Relaxed structures from a DFT study of Ti(NH3)Cl adsorbed on N/Ti-terminated TiN(100)

They can include metastable forms and reference structures, such as a clean host or a free molecule. Learned potentials proposed many of the starting structures, and made any amorphous part.

A slab (ClH3N49Ti49, net moment 0.7 μB), relaxed in rev-vdW-DF2 with the first 48 atoms held:
102
Lattice="10.7848 0 0 -4.148 9.9552 0 0 0 25" pbc="T T F"
N 0.01 0 6
Ti 2.084 0.415 6
N 4.158 0.83 6
Ti 6.232 1.244 6
N 8.306 1.659 6
Ti -0.405 2.074 6
N 1.669 2.489 6
Ti 3.743 2.904 6
N 5.817 3.318 6
Ti 7.891 3.733 6
N -0.82 4.148 6
Ti 1.254 4.563 6
N 3.328 4.978 6
Ti 5.402 5.392 6
N 7.476 5.807 6
Ti -1.234 6.222 6
N 0.84 6.637 6
Ti 2.914 7.052 6
N 4.988 7.466 6
Ti 7.062 7.881 6
N -1.649 8.296 6
Ti 0.425 8.711 6
N 2.499 9.126 6
Ti 4.573 9.54 6
Ti 0.01 0 8.115
N 2.084 0.415 8.115
Ti 4.158 0.83 8.115
N 6.232 1.244 8.115
Ti 8.306 1.659 8.115
N -0.405 2.074 8.115
Ti 1.669 2.489 8.115
N 3.743 2.904 8.115
Ti 5.817 3.318 8.115
N 7.891 3.733 8.115
Ti -0.82 4.148 8.115
N 1.254 4.563 8.115
Ti 3.328 4.978 8.115
N 5.402 5.392 8.115
Ti 7.476 5.807 8.115
N -1.234 6.222 8.115
Ti 0.84 6.637 8.115
N 2.914 7.052 8.115
Ti 4.988 7.466 8.115
N 7.062 7.881 8.115
Ti -1.649 8.296 8.115
N 0.425 8.711 8.115
Ti 2.499 9.126 8.115
N 4.573 9.54 8.115
Ti 2.107 0.421 10.227
N 8.303 1.655 10.243
Ti -0.41 2.073 10.211
N 1.672 2.49 10.24
Ti 3.762 2.891 10.231
N 5.815 3.319 10.237
Ti 7.876 3.717 10.246
N -0.821 4.147 10.243
Ti 1.255 4.561 10.21
N 3.326 4.979 10.24
Ti 5.404 5.384 10.215
N 7.478 5.806 10.243
Ti -1.233 6.22 10.211
N 0.839 6.639 10.24
Ti 2.913 7.064 10.217
N 4.989 7.466 10.237
Ti 7.062 7.879 10.209
N -1.647 8.295 10.239
Ti 0.434 8.732 10.227
Ti 4.559 9.546 10.216
N -4.132 9.954 10.237
N 4.161 0.833 10.253
Ti 6.226 1.252 10.321
N 2.5 9.131 10.258
Ti 1.666 2.502 12.23
Ti -0.811 4.161 12.233
Ti 3.303 4.995 12.231
Ti 7.49 5.822 12.236
Ti 0.827 6.635 12.231
Ti 5.003 7.47 12.228
Ti -1.647 8.281 12.23
Ti -4.113 9.939 12.226
Ti 4.082 0.807 12.321
Ti 8.404 1.639 12.268
Ti 5.769 3.419 12.295
Ti 2.523 9.055 12.283
N 2.067 0.409 12.371
N 6.237 1.259 12.405
N -0.392 2.072 12.393
N 3.718 2.927 12.357
N 7.904 3.745 12.423
N 1.251 4.567 12.382
N 5.397 5.415 12.394
N -1.232 6.221 12.388
N 2.914 7.053 12.392
N 7.068 7.878 12.381
N 0.423 8.696 12.368
N 4.599 9.525 12.365
Ti 6.282 1.592 14.277
H 7.968 3.486 14.785
Cl 4.215 0.806 15
N 7.623 2.841 15.517
H 8.434 2.361 15.923
H 7.178 3.404 16.252

A slab (ClH3N49Ti49), relaxed in rev-vdW-DF2 with the first 48 atoms held:
102
Lattice="10.7848 0 0 -4.148 9.9552 0 0 0 25" pbc="T T F"
N 0.01 0 6
Ti 2.084 0.415 6
N 4.158 0.83 6
Ti 6.232 1.244 6
N 8.306 1.659 6
Ti -0.405 2.074 6
N 1.669 2.489 6
Ti 3.743 2.904 6
N 5.817 3.318 6
Ti 7.891 3.733 6
N -0.82 4.148 6
Ti 1.254 4.563 6
N 3.328 4.978 6
Ti 5.402 5.392 6
N 7.476 5.807 6
Ti -1.234 6.222 6
N 0.84 6.637 6
Ti 2.914 7.052 6
N 4.988 7.466 6
Ti 7.062 7.881 6
N -1.649 8.296 6
Ti 0.425 8.711 6
N 2.499 9.126 6
Ti 4.573 9.54 6
Ti 0.01 0 8.115
N 2.084 0.415 8.115
Ti 4.158 0.83 8.115
N 6.232 1.244 8.115
Ti 8.306 1.659 8.115
N -0.405 2.074 8.115
Ti 1.669 2.489 8.115
N 3.743 2.904 8.115
Ti 5.817 3.318 8.115
N 7.891 3.733 8.115
Ti -0.82 4.148 8.115
N 1.254 4.563 8.115
Ti 3.328 4.978 8.115
N 5.402 5.392 8.115
Ti 7.476 5.807 8.115
N -1.234 6.222 8.115
Ti 0.84 6.637 8.115
N 2.914 7.052 8.115
Ti 4.988 7.466 8.115
N 7.062 7.881 8.115
Ti -1.649 8.296 8.115
N 0.425 8.711 8.115
Ti 2.499 9.126 8.115
N 4.573 9.54 8.115
Ti 2.072 0.41 10.218
N 4.157 0.83 10.241
Ti 6.251 1.231 10.232
Ti -0.42 2.056 10.227
N 1.667 2.487 10.241
Ti 3.745 2.902 10.209
N 5.817 3.315 10.239
Ti 7.894 3.711 10.224
N -0.818 4.146 10.239
Ti 1.257 4.562 10.21
N 3.328 4.978 10.242
Ti 5.401 5.395 10.211
N 7.48 5.803 10.236
Ti -1.232 6.223 10.209
N 0.841 6.636 10.244
Ti 2.919 7.071 10.243
N 4.991 7.471 10.239
Ti 7.054 7.895 10.215
N -1.647 8.295 10.238
Ti 0.434 8.712 10.217
N 2.498 9.127 10.241
N 8.304 1.655 10.252
Ti 4.565 9.542 10.328
N -4.142 9.952 10.26
Ti 4.135 0.845 12.232
Ti 1.667 2.5 12.231
Ti 5.803 3.316 12.229
Ti -0.804 4.152 12.228
Ti 3.32 4.963 12.231
Ti 7.5 5.792 12.224
Ti 0.834 6.619 12.236
Ti -1.646 8.281 12.23
Ti 0.082 0.003 12.291
Ti 8.298 1.741 12.317
Ti 5.038 7.384 12.251
Ti 2.395 9.13 12.302
N 2.084 0.413 12.393
N 6.202 1.257 12.356
N -0.392 2.083 12.368
N 3.738 2.905 12.382
N 7.889 3.752 12.367
N 1.256 4.561 12.387
N 5.408 5.382 12.394
N -1.229 6.218 12.382
N 2.91 7.031 12.421
N 7.084 7.861 12.367
N 0.404 8.707 12.394
N 4.562 9.528 12.406
Ti 4.32 9.394 14.283
H 3.321 7.051 14.759
Cl 8.299 1.634 14.991
N 3.907 7.56 15.444
H 4.723 6.973 15.654
H 3.364 7.675 16.308

A slab (ClH3N49Ti49, net moment 0.8 μB), relaxed in rev-vdW-DF2 with the first 48 atoms held:
102
Lattice="10.7848 0 0 -4.148 9.9552 0 0 0 25" pbc="T T F"
N 0.01 0 6
Ti 2.084 0.415 6
N 4.158 0.83 6
Ti 6.232 1.244 6
N 8.306 1.659 6
Ti -0.405 2.074 6
N 1.669 2.489 6
Ti 3.743 2.904 6
N 5.817 3.318 6
Ti 7.891 3.733 6
N -0.82 4.148 6
Ti 1.254 4.563 6
N 3.328 4.978 6
Ti 5.402 5.392 6
N 7.476 5.807 6
Ti -1.234 6.222 6
N 0.84 6.637 6
Ti 2.914 7.052 6
N 4.988 7.466 6
Ti 7.062 7.881 6
N -1.649 8.296 6
Ti 0.425 8.711 6
N 2.499 9.126 6
Ti 4.573 9.54 6
Ti 0.01 0 8.115
N 2.084 0.415 8.115
Ti 4.158 0.83 8.115
N 6.232 1.244 8.115
Ti 8.306 1.659 8.115
N -0.405 2.074 8.115
Ti 1.669 2.489 8.115
N 3.743 2.904 8.115
Ti 5.817 3.318 8.115
N 7.891 3.733 8.115
Ti -0.82 4.148 8.115
N 1.254 4.563 8.115
Ti 3.328 4.978 8.115
N 5.402 5.392 8.115
Ti 7.476 5.807 8.115
N -1.234 6.222 8.115
Ti 0.84 6.637 8.115
N 2.914 7.052 8.115
Ti 4.988 7.466 8.115
N 7.062 7.881 8.115
Ti -1.649 8.296 8.115
N 0.425 8.711 8.115
Ti 2.499 9.126 8.115
N 4.573 9.54 8.115
Ti 2.062 0.407 10.228
N 4.158 0.83 10.244
Ti 6.261 1.237 10.246
N 8.307 1.66 10.236
Ti -0.42 2.055 10.228
N 1.669 2.489 10.239
Ti 3.751 2.901 10.21
N 5.817 3.316 10.244
Ti 7.889 3.723 10.216
N -0.82 4.15 10.239
Ti 1.254 4.564 10.208
N 3.327 4.974 10.236
Ti 5.4 5.397 10.218
N 7.475 5.811 10.242
Ti -1.239 6.228 10.21
N 0.836 6.635 10.236
Ti 2.916 7.057 10.217
Ti 7.046 7.902 10.232
N -1.653 8.296 10.24
Ti 0.426 8.711 10.212
N 2.502 9.126 10.244
N 0.006 0.001 10.253
N 4.986 7.469 10.258
Ti 4.576 9.552 10.322
Ti 4.142 0.838 12.231
Ti 1.668 2.503 12.229
Ti 5.801 3.328 12.237
Ti -0.804 4.169 12.229
Ti 3.311 4.967 12.228
Ti 7.487 5.811 12.232
Ti 0.83 6.616 12.227
Ti -1.643 8.283 12.232
Ti 0.088 0.012 12.322
Ti 8.314 1.77 12.294
Ti 4.987 7.388 12.281
Ti 2.416 9.07 12.269
N 2.106 0.421 12.373
N 6.216 1.249 12.421
N -0.387 2.106 12.356
N 3.742 2.903 12.384
N 7.89 3.757 12.395
N 1.253 4.562 12.383
N 5.397 5.388 12.392
N -1.238 6.223 12.382
N 2.897 7.024 12.364
N 7.064 7.87 12.367
N 0.415 8.701 12.395
N 4.561 9.55 12.406
Ti 4.392 9.844 14.277
H 6.272 1.022 14.77
Cl 6.605 9.905 15.002
N 6.829 0.564 15.51
H 2.104 9.778 15.926
H 7.031 1.262 16.235

A slab (ClH3N49Ti49), relaxed in rev-vdW-DF2 with the first 48 atoms held:
102
Lattice="10.7848 0 0 -4.148 9.9552 0 0 0 25" pbc="T T F"
N 0.01 0 6
Ti 2.084 0.415 6
N 4.158 0.83 6
Ti 6.232 1.244 6
N 8.306 1.659 6
Ti -0.405 2.074 6
N 1.669 2.489 6
Ti 3.743 2.904 6
N 5.817 3.318 6
Ti 7.891 3.733 6
N -0.82 4.148 6
Ti 1.254 4.563 6
N 3.328 4.978 6
Ti 5.402 5.392 6
N 7.476 5.807 6
Ti -1.234 6.222 6
N 0.84 6.637 6
Ti 2.914 7.052 6
N 4.988 7.466 6
Ti 7.062 7.881 6
N -1.649 8.296 6
Ti 0.425 8.711 6
N 2.499 9.126 6
Ti 4.573 9.54 6
Ti 0.01 0 8.115
N 2.084 0.415 8.115
Ti 4.158 0.83 8.115
N 6.232 1.244 8.115
Ti 8.306 1.659 8.115
N -0.405 2.074 8.115
Ti 1.669 2.489 8.115
N 3.743 2.904 8.115
Ti 5.817 3.318 8.115
N 7.891 3.733 8.115
Ti -0.82 4.148 8.115
N 1.254 4.563 8.115
Ti 3.328 4.978 8.115
N 5.402 5.392 8.115
Ti 7.476 5.807 8.115
N -1.234 6.222 8.115
Ti 0.84 6.637 8.115
N 2.914 7.052 8.115
Ti 4.988 7.466 8.115
N 7.062 7.881 8.115
Ti -1.649 8.296 8.115
N 0.425 8.711 8.115
Ti 2.499 9.126 8.115
N 4.573 9.54 8.115
Ti 2.082 0.42 10.208
N 4.157 0.829 10.236
Ti 6.231 1.242 10.206
N 8.297 1.664 10.218
Ti 3.725 2.902 10.218
N 5.805 3.326 10.236
Ti 7.897 3.733 10.208
Ti 1.244 4.547 10.227
N 3.323 4.981 10.242
Ti 5.397 5.405 10.215
N 7.476 5.806 10.236
Ti -1.229 6.204 10.219
N 0.844 6.633 10.242
Ti 2.921 7.063 10.223
Ti 7.061 7.879 10.206
N -1.638 8.288 10.236
Ti 0.438 8.711 10.215
N -4.13 9.949 10.218
Ti -0.419 2.052 10.301
N 1.66 2.481 10.26
N -0.823 4.137 10.26
N 4.99 7.478 10.257
N 2.508 9.133 10.257
Ti 4.591 9.568 10.298
Ti 4.155 0.826 12.227
Ti 5.766 3.35 12.227
Ti 3.314 4.987 12.236
Ti 7.474 5.803 12.227
Ti 0.854 6.627 12.236
Ti -1.601 8.261 12.227
Ti -4.002 9.844 12.25
Ti 8.151 1.741 12.25
Ti 1.698 2.494 12.271
Ti -0.827 4.176 12.271
Ti 4.989 7.45 12.255
Ti 2.483 9.121 12.256
N 2.122 0.391 12.364
N 6.188 1.259 12.384
N -0.443 2.017 12.419
N 3.727 2.906 12.385
N 7.854 3.759 12.365
N 1.246 4.551 12.393
N 5.392 5.406 12.384
N -1.226 6.208 12.385
N 2.922 7.064 12.405
N 7.091 7.847 12.386
N 0.441 8.707 12.384
N 4.618 9.607 12.522
Ti 9.72 1.081 14.135
Cl -0.055 2.599 15.567
H 5.21 8.748 15.618
H 3.746 9.525 15.599
N 4.758 9.666 15.704
H 9.083 0.062 16.65

A slab (ClH3N49Ti49), relaxed in rev-vdW-DF2 with the first 48 atoms held:
102
Lattice="10.7848 0 0 -4.148 9.9552 0 0 0 25" pbc="T T F"
N 0.01 0 6
Ti 2.084 0.415 6
N 4.158 0.83 6
Ti 6.232 1.244 6
N 8.306 1.659 6
Ti -0.405 2.074 6
N 1.669 2.489 6
Ti 3.743 2.904 6
N 5.817 3.318 6
Ti 7.891 3.733 6
N -0.82 4.148 6
Ti 1.254 4.563 6
N 3.328 4.978 6
Ti 5.402 5.392 6
N 7.476 5.807 6
Ti -1.234 6.222 6
N 0.84 6.637 6
Ti 2.914 7.052 6
N 4.988 7.466 6
Ti 7.062 7.881 6
N -1.649 8.296 6
Ti 0.425 8.711 6
N 2.499 9.126 6
Ti 4.573 9.54 6
Ti 0.01 0 8.115
N 2.084 0.415 8.115
Ti 4.158 0.83 8.115
N 6.232 1.244 8.115
Ti 8.306 1.659 8.115
N -0.405 2.074 8.115
Ti 1.669 2.489 8.115
N 3.743 2.904 8.115
Ti 5.817 3.318 8.115
N 7.891 3.733 8.115
Ti -0.82 4.148 8.115
N 1.254 4.563 8.115
Ti 3.328 4.978 8.115
N 5.402 5.392 8.115
Ti 7.476 5.807 8.115
N -1.234 6.222 8.115
Ti 0.84 6.637 8.115
N 2.914 7.052 8.115
Ti 4.988 7.466 8.115
N 7.062 7.881 8.115
Ti -1.649 8.296 8.115
N 0.425 8.711 8.115
Ti 2.499 9.126 8.115
N 4.573 9.54 8.115
Ti 2.104 0.401 10.231
Ti 6.229 1.244 10.209
N 8.312 1.666 10.234
Ti -0.396 2.068 10.207
N 1.674 2.48 10.239
Ti 3.743 2.901 10.226
N 5.813 3.326 10.239
Ti 7.887 3.736 10.207
N -0.823 4.14 10.234
Ti 1.257 4.56 10.209
Ti 5.383 5.405 10.225
N 7.468 5.808 10.239
Ti -1.234 6.225 10.21
N 0.835 6.629 10.22
Ti 7.065 7.882 10.226
N 2.505 9.134 10.216
Ti 4.578 9.54 10.208
N -4.128 9.954 10.239
N 4.165 0.825 10.261
N 3.322 4.983 10.258
Ti 2.882 7.073 10.298
N 4.98 7.47 10.256
N -1.642 8.291 10.26
Ti 0.45 8.694 10.302
Ti 0.021 0.008 12.233
Ti 8.333 1.698 12.224
Ti 1.666 2.476 12.233
Ti 5.824 3.33 12.231
Ti -0.844 4.11 12.224
Ti 7.47 5.796 12.231
Ti 2.611 9.265 12.248
Ti 4.158 0.864 12.27
Ti 3.328 4.957 12.256
Ti 0.76 6.481 12.254
Ti 5.007 7.472 12.252
Ti -1.68 8.281 12.269
N 2.105 0.4 12.39
N 6.252 1.29 12.362
N -0.395 2.068 12.381
N 3.745 2.906 12.39
N 7.886 3.737 12.381
N 1.243 4.515 12.382
N 5.384 5.405 12.403
N -1.266 6.187 12.364
N 7.061 7.879 12.39
N 0.481 8.674 12.423
N 4.611 9.568 12.389
N 2.848 7.097 12.519
Ti 1.426 8.061 14.134
H 3.75 8.046 15.541
H 3.244 6.469 15.577
Cl -0.055 9.088 15.591
N 2.929 7.441 15.672
H 2.589 7.578 16.628

A slab (ClH3N49Ti49), relaxed in rev-vdW-DF2 with the first 48 atoms held:
102
Lattice="10.7848 0 0 -4.148 9.9552 0 0 0 25" pbc="T T F"
N 0.01 0 6
Ti 2.084 0.415 6
N 4.158 0.83 6
Ti 6.232 1.244 6
N 8.306 1.659 6
Ti -0.405 2.074 6
N 1.669 2.489 6
Ti 3.743 2.904 6
N 5.817 3.318 6
Ti 7.891 3.733 6
N -0.82 4.148 6
Ti 1.254 4.563 6
N 3.328 4.978 6
Ti 5.402 5.392 6
N 7.476 5.807 6
Ti -1.234 6.222 6
N 0.84 6.637 6
Ti 2.914 7.052 6
N 4.988 7.466 6
Ti 7.062 7.881 6
N -1.649 8.296 6
Ti 0.425 8.711 6
N 2.499 9.126 6
Ti 4.573 9.54 6
Ti 0.01 0 8.115
N 2.084 0.415 8.115
Ti 4.158 0.83 8.115
N 6.232 1.244 8.115
Ti 8.306 1.659 8.115
N -0.405 2.074 8.115
Ti 1.669 2.489 8.115
N 3.743 2.904 8.115
Ti 5.817 3.318 8.115
N 7.891 3.733 8.115
Ti -0.82 4.148 8.115
N 1.254 4.563 8.115
Ti 3.328 4.978 8.115
N 5.402 5.392 8.115
Ti 7.476 5.807 8.115
N -1.234 6.222 8.115
Ti 0.84 6.637 8.115
N 2.914 7.052 8.115
Ti 4.988 7.466 8.115
N 7.062 7.881 8.115
Ti -1.649 8.296 8.115
N 0.425 8.711 8.115
Ti 2.499 9.126 8.115
N 4.573 9.54 8.115
N 0.013 0 10.243
Ti 2.108 0.406 10.232
Ti 6.221 1.222 10.228
N 8.307 1.659 10.239
Ti -0.399 2.071 10.21
N 1.671 2.485 10.24
Ti 3.744 2.882 10.225
N 5.818 3.318 10.239
Ti 7.893 3.733 10.208
N -0.82 4.143 10.235
Ti 1.253 4.563 10.212
N 3.329 4.978 10.242
Ti 5.399 5.399 10.21
N 7.472 5.805 10.237
Ti -1.235 6.227 10.216
N 0.838 6.64 10.239
Ti 2.9 7.077 10.243
N 4.987 7.466 10.245
Ti 7.067 7.881 10.219
N 2.499 9.127 10.241
Ti 4.563 9.534 10.218
N 4.16 0.826 10.252
N -1.647 8.296 10.26
Ti 0.433 8.716 10.329
Ti 0.009 0.011 12.233
Ti 8.318 1.68 12.23
Ti 1.654 2.488 12.231
Ti 5.832 3.323 12.228
Ti -0.835 4.131 12.226
Ti 3.343 4.966 12.228
Ti 7.474 5.787 12.229
Ti 0.827 6.541 12.249
Ti 4.999 7.455 12.238
Ti 4.138 0.908 12.317
Ti -1.719 8.265 12.292
Ti 2.589 9.172 12.303
N 2.07 0.415 12.368
N 6.254 1.271 12.355
N -0.403 2.071 12.382
N 3.74 2.926 12.368
N 7.891 3.731 12.384
N 1.25 4.55 12.396
N 5.403 5.39 12.383
N -1.251 6.194 12.368
N 2.922 7.034 12.418
N 7.059 7.874 12.393
N 0.437 8.701 12.406
N 4.592 9.547 12.395
Ti 0.7 8.672 14.284
H 2.53 6.897 14.754
Cl 4.169 0.811 14.99
N 1.784 7.127 15.434
H 1.261 6.263 15.626
H 2.229 7.432 16.308
